Relaxed structures: amorphous Mg50Si30Al10Ta10 oxide

A learned potential made each cell by melting and quenching, and set its density. DFT then relaxed only the atoms.

A cell of the glass (Al3Mg16O48Si10Ta3), relaxed in r2SCAN:
80
Lattice="9.9808 0 0 0 9.9808 0 0 0 9.9808" pbc="T T T"
Mg 3.902 4.089 0.004
O 7.29 1.769 0.125
O 7.393 9.265 0.394
Mg 4.119 7.651 0.616
O 0.069 9.322 0.566
O 9.913 2.055 0.7
O 8.067 6.738 0.791
Si 7.771 5.131 0.914
O 6.177 4.877 1.191
O 1.782 6.42 1.267
O 4.949 0.818 1.448
Si 7.258 8.051 1.435
O 3.055 8.943 1.482
O 5.712 7.632 1.694
Mg 1.226 8.295 1.729
O 3.844 4.377 1.956
Si 3.566 0.338 2.173
O 2.321 1.354 2.163
Mg 6.583 1.624 2.228
O 8.474 4.428 2.153
Al 0.648 1.78 2.31
Si 5.313 4.494 2.608
Mg 2.061 5.005 2.74
O 0.761 3.448 2.94
O 7.734 8.409 2.942
O 9.346 0.88 3.033
O 6.026 3.221 3.244
Si 9.521 4.415 3.378
O 0.198 5.827 3.657
Mg 5.627 7.806 3.704
O 1.125 8.462 3.652
O 3.898 9.955 3.779
O 5.294 5.625 3.853
Al 8.323 9.813 3.934
O 6.906 0.896 4.173
O 3.736 7.461 4.402
O 2.744 4.941 4.565
O 8.712 3.843 4.681
Si 3.958 5.945 4.883
Ta 2.351 9.061 4.913
Mg 9.924 7.255 4.963
Mg 6.808 2.743 5.081
Mg 5.265 0.318 5.272
O 1.519 0.615 5.431
O 8.783 8.897 5.389
O 6.173 8.477 5.489
O 5.238 2.108 6.178
O 1.482 7.79 6.185
Si 8.955 4.332 6.269
Mg 2.297 4.532 6.447
O 9.02 5.936 6.429
O 3.814 9.405 6.427
O 4.123 5.732 6.478
Mg 1.096 1.801 6.844
O 7.674 3.54 6.857
O 0.407 3.76 6.858
Ta 7.477 8.628 6.874
O 2.831 2.81 7.174
Si 4.356 2.393 7.49
O 6.925 0.155 7.746
Al 0.932 8.165 7.818
Mg 4.937 6.766 7.893
O 6.869 7.09 7.869
O 9.191 8.415 7.987
Si 3.605 9.539 8.016
O 9.714 1.456 8.242
Mg 8.699 6.469 8.443
O 2.056 9.366 8.387
O 4.225 1.026 8.454
O 5.077 3.403 8.567
Mg 7.05 3.137 8.651
O 0.971 6.593 8.699
O 4.588 8.55 8.863
Mg 0.189 3.312 9.173
O 3.613 6.087 9.407
O 8.345 4.58 9.457
Mg 5.85 0.314 9.593
O 1.846 4.26 9.649
Si 1.987 5.875 9.74
Ta 8.991 0.613 9.782

A cell of the glass (Al3Mg16O48Si10Ta3), relaxed in r2SCAN:
80
Lattice="9.9808 0 0 0 9.9808 0 0 0 9.9808" pbc="T T T"
Al 1.534 5.761 0.001
Si 2.585 0.374 0.275
O 7.482 1.127 0.39
O 7.263 6.154 0.417
Mg 7.235 9.016 0.444
O 9.917 1.967 0.457
O 1.634 4.05 0.501
O 9.882 6.262 0.558
O 8.058 3.719 0.743
O 5.347 3.274 0.839
O 2.694 6.747 0.994
O 3.89 0.846 1.129
Si 8.46 2.221 1.125
Mg 0.216 8.257 1.141
O 5.428 8.785 1.243
O 1.461 9.759 1.258
Mg 8.19 5.197 2.027
O 8.551 8.753 2.038
Mg 2.184 3.793 2.398
Si 5.386 3.156 2.458
O 8.693 2.12 2.746
Si 2.559 6.996 2.659
O 5.78 1.579 2.804
Ta 4.945 9.84 2.764
O 1.144 7.755 2.957
O 6.444 4.255 3.1
O 3.935 3.42 3.158
O 3.833 7.788 3.257
Mg 1.401 9.919 3.265
O 9.642 4.493 3.388
O 2.347 5.533 3.354
O 7.73 6.624 3.402
O 1.29 2.38 3.477
O 3.376 0.306 3.713
Si 9.727 2.907 3.746
Ta 8.24 8.508 3.87
O 6.422 9.167 3.924
O 9.626 9.966 4.302
Al 6.806 5.461 4.357
Mg 0.455 6.088 4.479
Mg 2.995 1.993 4.72
Mg 3.84 4.905 4.682
O 5.383 6.059 5.149
O 9.279 7.569 5.23
Mg 4.191 7.676 5.276
O 9.449 2.588 5.375
O 7.724 4.886 5.75
Al 0.115 0.846 5.83
O 4.085 3.288 5.791
O 2.86 6.313 5.942
O 1.857 0.95 6.018
O 0.687 5.027 6.219
O 4.529 9.143 6.573
O 6.948 7.97 6.692
Ta 8.942 4.015 6.937
Mg 6.242 6.029 7.043
O 9.192 0.156 7.129
Si 2.031 5.508 7.073
Mg 8.844 8.214 7.081
Mg 3.204 0.456 7.419
Si 4.294 3.472 7.406
Si 5.736 8.643 7.555
O 7.826 2.824 7.737
O 2.9 4.302 7.777
O 5.516 4.425 7.931
O 4.417 2.002 8.079
O 8.495 5.637 8.137
O 0.359 3.429 8.246
Mg 7.909 0.978 8.288
O 1.576 6.371 8.373
O 5.236 7.325 8.397
O 6.285 9.8 8.587
O 3.079 9.306 9.132
O 8.706 8.102 9.216
O 2.105 1.652 9.328
Si 8.561 6.505 9.522
Si 0.997 2.807 9.561
Mg 6.507 4.38 9.666
Mg 5.318 1.483 9.79
Mg 4.164 7.843 9.915

A cell of the glass (Al3Mg16O48Si10Ta3), relaxed in r2SCAN:
80
Lattice="9.9808 0 0 0 9.9808 0 0 0 9.9808" pbc="T T T"
O 3.572 0.612 0.07
O 4.034 5.584 0.093
Mg 0.719 4.985 0.406
O 6.767 9.368 0.39
O 9.142 8.576 0.492
Al 2.318 1.957 0.578
Ta 4.72 9.261 0.7
O 5.816 4.014 1.143
Ta 7.454 7.552 1.106
Ta 1.151 8.668 1.218
O 1.204 0.583 1.434
O 1.396 3.394 1.511
O 3.109 8.42 1.547
O 8.307 5.827 1.636
O 1.364 6.613 1.645
Mg 3.517 6.438 1.788
O 5.629 7.556 1.882
O 3.311 2.19 2.407
O 5.085 0.128 2.566
Mg 0.061 2.119 2.829
Si 2.371 3.507 2.86
O 3.353 4.78 2.908
Mg 5.286 4.14 2.986
O 7.784 8.459 3.051
O 0.425 8.591 3.096
Al 8.379 5.132 3.267
Si 4.314 1.29 3.443
O 8.681 3.428 3.519
Mg 5.906 8.629 3.645
Mg 1.185 6.804 3.667
O 8.986 0.81 3.85
O 5.465 2.373 3.828
Si 9.04 9.165 3.823
O 6.697 5.342 3.861
O 1.379 3.182 4.066
O 9.559 5.911 4.299
O 3.4 0.639 4.544
Mg 7.331 2.296 4.479
O 2.994 7.209 4.604
Mg 0.029 3.89 5.425
O 4.697 5.145 5.37
O 9.05 8.744 5.371
Si 6.344 5.181 5.48
Mg 3.42 9.052 5.64
O 5.488 9.063 5.556
Si 3.477 6.149 5.768
O 6.943 3.755 5.899
Mg 8.829 6.873 5.957
O 7.257 1.106 6.08
O 2.152 5.251 6.176
Mg 9.151 0.584 6.3
O 6.901 6.442 6.307
Si 6.158 0.056 6.678
O 9.725 2.443 6.934
O 9.619 5.255 6.859
O 3.958 7.008 7.049
O 0.94 7.451 6.963
O 2.261 9.745 7.141
Si 1.051 5.819 7.287
O 5.108 1.079 7.413
Mg 6.468 2.644 7.436
Si 1.119 8.843 7.838
O 6.986 9.119 7.768
Mg 5.971 7.318 7.881
O 9.641 9.502 7.954
Mg 3.264 1.278 8.141
Si 9.685 2.463 8.602
O 5.871 4.061 8.64
O 1.586 5.65 8.768
Mg 3.186 6.867 8.888
O 8.368 1.487 8.978
O 1.218 1.959 9.076
Al 8.172 9.698 9.107
O 4.653 8.167 9.215
O 1.655 8.374 9.309
O 9.279 3.847 9.432
O 7.113 6.683 9.481
O 3.583 3.013 9.638
Si 4.758 4.127 9.86
Mg 7.437 4.642 9.912

A cell of the glass (Al4Mg16O50Si9Ta4), relaxed in r2SCAN:
83
Lattice="10.087 0 0 0 10.087 0 0 0 10.087" pbc="T T T"
O 7.915 9.388 0.017
O 8.56 6.652 0.218
Si 9.231 5.216 0.495
Mg 6.458 0.624 0.566
Mg 4.393 6.363 0.604
O 0.503 9.615 0.598
O 0.782 5.271 0.842
O 2.568 7.263 0.75
O 4.296 9.998 0.813
O 5.681 2.687 0.868
Si 0.89 1.01 1.043
Mg 8.881 8.225 1.395
Si 1.52 6.508 1.695
Mg 6.59 4.454 1.806
O 8.565 4.455 1.784
O 2.205 0.934 1.996
O 9.819 1.663 2.051
O 3.191 3.553 2.221
O 5.577 6.131 2.233
Si 3.568 0.065 2.289
O 0.407 7.461 2.334
O 7.326 0.652 2.417
Al 4.694 2.681 2.356
O 2.278 5.851 2.991
Si 8.768 0.887 3.061
O 4.562 1.075 3.096
Mg 9.54 3.414 3.094
O 7.655 7.663 3.081
O 3.107 8.931 3.229
O 5.843 3.355 3.493
Si 2.528 4.329 3.46
Si 6.247 6.876 3.502
O 9.498 9.614 3.59
Mg 1.193 8.682 3.682
Mg 6.361 1.457 4.097
O 1.126 3.649 4.075
O 5.285 7.973 4.103
O 8.575 2.03 4.203
Al 8.389 8.465 4.482
O 6.679 5.765 4.651
O 3.354 4.216 4.835
Al 3.799 8.213 4.964
Mg 5.297 4.393 5.241
O 7.361 9.598 5.298
O 9.35 7.36 5.429
O 2.013 8.714 5.498
Mg 8.215 5.81 5.84
Ta 1.932 3.092 5.998
O 3.813 6.721 5.993
O 6.413 1.7 6.091
O 3.287 1.929 6.142
O 4.559 9.476 6.129
Mg 8.595 1.938 6.225
Mg 2.753 0.124 6.537
O 0.656 1.749 6.509
O 8.776 3.88 6.541
Mg 0.695 7.785 6.701
Ta 6.196 10.078 6.817
O 4.854 4.506 7.319
O 2.015 4.235 7.44
O 7.622 5.757 7.675
Ta 3.581 6.114 7.744
O 7.244 8.564 7.771
O 8.479 0.777 7.885
Si 8.14 4.267 7.993
O 1.923 6.993 8.026
O 9.969 8.855 8.224
Mg 0.52 0.853 8.315
O 6.955 3.224 8.42
O 2.486 10.032 8.484
O 5.547 0.47 8.626
Si 8.438 9.371 8.555
O 4.76 7.158 8.754
Mg 6.819 6.876 8.983
Ta 5.209 3.711 9.097
O 3.727 2.396 9.219
O 9.213 4.289 9.234
Al 3.904 0.645 9.278
Mg 2.082 3.632 9.446
Mg 1.627 8.416 9.432
O 3.573 4.927 9.524
O 0.995 2.02 9.878
O 6.055 5.163 10.023

A cell of the glass (Al3Mg16O48Si10Ta3), relaxed in r2SCAN:
80
Lattice="9.9808 0 0 0 9.9808 0 0 0 9.9808" pbc="T T T"
Ta 5.005 3.925 0.202
Mg 9.359 9.537 0.421
O 1.49 4.848 0.453
Mg 3.079 0.792 0.576
Si 6.125 9.175 0.562
Mg 7.076 6.004 0.671
O 3.97 2.546 0.915
O 6.697 3.831 1.131
O 1.132 1.072 1.317
Mg 9.777 5.079 1.298
O 6.004 7.678 1.316
O 2.822 8.878 1.352
O 9.253 3.085 1.501
O 4.305 5.064 1.525
Mg 4.03 7.084 1.542
O 6.435 0.179 1.839
Si 0.528 2.247 2.193
O 8.249 6.017 2.34
O 9.2 9.024 2.39
Mg 7.57 3.056 2.802
Mg 3.459 3.59 2.766
O 1.55 3.186 3.015
Mg 7.468 8.059 3.02
Al 3.054 9.123 3.042
O 4.164 0.544 3.211
Si 5.787 0.381 3.354
O 9.676 1.471 3.503
O 3.724 7.605 3.51
Si 9.818 9.813 3.631
O 6.724 1.617 3.872
Si 8.11 5.471 3.892
O 6.62 4.735 4.004
O 9.057 4.208 4.113
O 1.484 9.567 4.057
O 6.13 9.007 4.194
O 4.346 3.605 4.607
O 8.078 6.867 4.695
Mg 0.57 3.126 4.948
O 8.944 9.382 4.939
Mg 4.616 7.973 5.22
Si 5.682 4.231 5.267
Mg 7.904 1.302 5.508
O 0.683 6.887 5.578
Si 1.977 0.053 5.664
O 1.975 1.67 5.737
O 1.817 4.424 5.812
Al 9.191 7.77 5.769
O 3.405 9.397 5.937
O 6.539 3.095 6.13
Mg 3.245 3.061 6.213
O 5.371 5.41 6.315
Si 1.679 5.919 6.355
O 9.486 2.095 6.45
O 3.106 6.629 6.612
O 0.805 9.637 6.716
O 6.836 0.731 7.09
O 4.446 1.897 7.287
O 5.395 8.036 7.3
Si 6.034 2.123 7.385
O 8.608 7.572 7.399
Ta 0.623 1.368 7.829
Mg 7.145 8.895 7.81
Mg 4.088 9.954 7.803
Ta 4.587 6.433 7.934
O 1.055 5.707 7.962
O 1.376 3.07 8.367
O 3.5 4.516 8.609
O 2.256 0.343 8.729
Al 9.526 6.704 8.679
O 6.38 2.833 8.806
Si 1.874 4.514 8.944
O 9.295 1.214 9.111
O 5.785 5.589 9.189
O 3.557 7.175 9.309
O 8.707 5.431 9.609
Mg 2.091 8.429 9.574
Mg 8.147 3.123 9.719
O 0.258 7.939 9.656
O 7.509 9.037 9.712
O 4.921 9.768 9.651

A cell of the glass (Al3Mg16O46Si9Ta3), relaxed in r2SCAN:
77
Lattice="9.8356 0 0 0 9.8356 0 0 0 9.8356" pbc="T T T"
Si 5.816 4.873 0.288
Si 3.733 7.122 0.328
O 9.623 7.054 0.378
Mg 2.899 4.435 0.656
O 2.371 6.44 1.029
O 5.091 3.661 1.091
O 6.884 5.776 1.054
Mg 5.013 1.598 1.22
O 6.973 0.114 1.35
O 2.982 1.285 1.285
O 8.86 4.008 1.254
Si 0.235 2.932 1.386
Mg 6.587 7.76 1.386
O 4.612 7.746 1.503
Si 0.896 7.151 1.553
O 1.548 3.759 1.918
O 1.375 8.683 1.886
O 0.029 1.543 2.348
Mg 8.313 5.542 2.555
Ta 1.926 0.584 2.718
O 0.374 6.224 2.741
Mg 7.68 1.023 3.034
O 7.506 7.329 3.041
O 5.691 1.823 3.059
Mg 5.44 3.792 3.074
Mg 3.837 7.718 3.238
O 3.624 9.64 3.399
O 7.182 4.296 3.709
Mg 1.69 5.013 3.696
O 3.849 4.497 3.848
O 2.006 1.941 4.035
Al 5.056 0.564 4.104
O 6.548 9.427 4.216
O 2.407 6.955 4.291
Si 6.708 7.769 4.359
O 5.201 7.188 4.48
O 0.985 9.413 4.464
O 8.43 2.139 4.723
Si 8.126 3.71 4.857
O 9.437 4.719 4.895
Mg 3.27 3.018 5.027
Mg 0.466 1.488 5.176
Si 1.642 8.097 5.179
Mg 3.929 5.829 5.415
O 4.37 1.404 5.47
O 7.531 7.221 5.667
O 2.394 4.495 5.977
O 0.446 7.291 5.983
O 2.729 8.492 6.286
O 7.554 4.284 6.354
Ta 9.029 6.022 6.426
O 0.789 2.301 6.902
O 5.352 5.699 6.898
O 5.748 9.365 6.944
O 5.428 2.964 7.092
Ta 4.917 1.076 7.297
Si 6.153 4.368 7.257
Al 1.532 3.864 7.376
Mg 6.332 7.497 7.424
O 0.129 4.969 7.751
Al 2.42 9.001 7.898
O 3.23 0.76 8.028
O 8.163 6.694 7.998
Mg 9.681 1.27 8.255
O 0.813 9.377 8.314
O 8.138 0.27 8.681
O 2.592 3.652 8.766
O 6.694 4.41 8.812
Mg 9.117 8.321 8.817
O 3.358 7.995 8.924
O 5.656 1.113 9.218
O 6.505 8.272 9.314
Mg 2.293 1.847 9.355
Mg 8.712 5.324 9.486
Si 6.837 0.009 9.564
O 4.481 5.73 9.688
O 0.453 2.249 9.769
